Relaxed point defects in ZrRu2 (P63/mmc)

Each is one defect in a periodic cell, named by the atoms that it adds and removes. Nearby atoms may have rearranged, and its site needn't be the most stable one. Unless it was free, the lattice is the bulk crystal's, which may come from another functional.

One interstitial He atom (HeRu8Zr4), relaxed in r2SCAN with the lattice free:
13
Lattice="5.1751 0.0003 -0.0777 2.5872 -4.483 -0.0778 0.1279 -0.0749 -8.6912" pbc="T T T"
Zr 2.351 -1.518 -8.168
Ru 6.393 -3.748 -6.821
Ru 3.877 -3.715 -6.715
Ru 5.132 -1.549 -6.648
Zr 2.568 -1.469 -5.104
Ru 7.741 -4.444 -4.651
Zr 5.141 -2.955 -4.042
Ru 3.79 -0.774 -2.499
Ru 2.542 -2.944 -2.432
Ru 1.255 -0.781 -2.325
Zr 5.207 -3.167 -0.979
Ru 2.54 -4.34 -0.228
He 3.935 -1.926 -0.226
